Relaxed point defects in Pt3Cd7 (I4/mmm)

Each is one defect in a periodic cell, named by the atoms that it adds and removes. Nearby atoms may have rearranged, and its site needn't be the most stable one. Unless it was free, the lattice is the bulk crystal's, which may come from another functional.

One Pt vacancy (Cd56Pt23), relaxed in r2SCAN:
79
Lattice="-6.5262 -6.5262 0 6.5262 -6.5262 0 -16.3156 16.3156 20.8522" pbc="T T T"
Pt 0 -6.526 0
Pt -3.263 -3.263 0
Pt 0 0 0
Cd -1.628 -8.154 1.496
Cd 1.585 -8.111 1.518
Cd -4.941 -4.941 1.515
Cd -1.585 -4.941 1.518
Cd 1.628 -4.898 1.496
Cd 4.899 -4.899 1.497
Cd -1.586 -1.586 1.515
Cd 1.627 -1.627 1.497
Pt -3.263 -3.263 2.944
Pt 3.263 -3.263 2.974
Cd -4.934 -4.934 4.41
Cd -1.592 -4.934 4.417
Cd -8.133 -1.607 4.44
Cd -4.934 -1.592 4.417
Cd -1.592 -1.592 4.41
Cd 1.608 -1.608 4.438
Cd -4.92 1.607 4.44
Cd -1.608 1.608 4.438
Pt -3.263 -3.263 5.927
Pt -6.526 0 5.942
Pt 0 0 5.933
Pt -3.263 3.263 5.998
Cd -4.902 -4.902 7.417
Cd -8.143 -1.617 7.443
Cd -4.903 -1.623 7.426
Cd -1.624 -1.624 7.417
Cd -8.149 1.623 7.426
Cd -4.91 1.617 7.443
Cd -1.617 1.617 7.439
Cd -4.909 4.909 7.439
Pt -9.789 3.263 8.896
Pt -3.263 3.263 8.917
Pt -6.526 0 8.982
Pt -6.526 6.526 8.965
Cd -8.158 -1.632 10.439
Cd -11.421 1.631 10.414
Cd -8.158 1.632 10.426
Cd -4.894 1.632 10.439
Cd -11.421 4.895 10.426
Cd -8.158 4.895 10.414
Cd -4.895 4.895 10.426
Cd -8.158 8.158 10.426
Pt -9.789 3.263 11.87
Pt -3.263 3.263 11.887
Pt -6.526 6.526 11.935
Pt -6.526 0 11.956
Cd -11.406 1.647 13.409
Cd -8.166 1.64 13.426
Cd -14.692 4.887 13.435
Cd -11.412 4.886 13.426
Cd -8.173 4.88 13.409
Cd -4.881 4.881 13.413
Cd -11.413 8.165 13.435
Cd -8.172 8.172 13.413
Pt -9.789 3.263 14.91
Pt -13.052 6.526 14.925
Pt -6.526 6.526 14.854
Pt -9.789 9.789 14.919
Cd -11.396 1.656 16.412
Cd -14.723 4.855 16.442
Cd -11.382 4.856 16.435
Cd -8.183 4.87 16.412
Cd -14.723 8.197 16.435
Cd -11.382 8.197 16.442
Cd -8.182 8.182 16.415
Cd -11.397 11.397 16.415
Pt -13.052 6.526 17.908
Pt -13.052 13.052 17.878
Cd -14.73 4.849 19.338
Cd -14.731 8.205 19.334
Cd -11.375 8.204 19.338
Cd -17.9 11.374 19.334
Cd -17.944 8.161 19.356
Cd -14.688 11.417 19.356
Cd -11.417 11.417 19.355
Cd -14.688 14.688 19.355
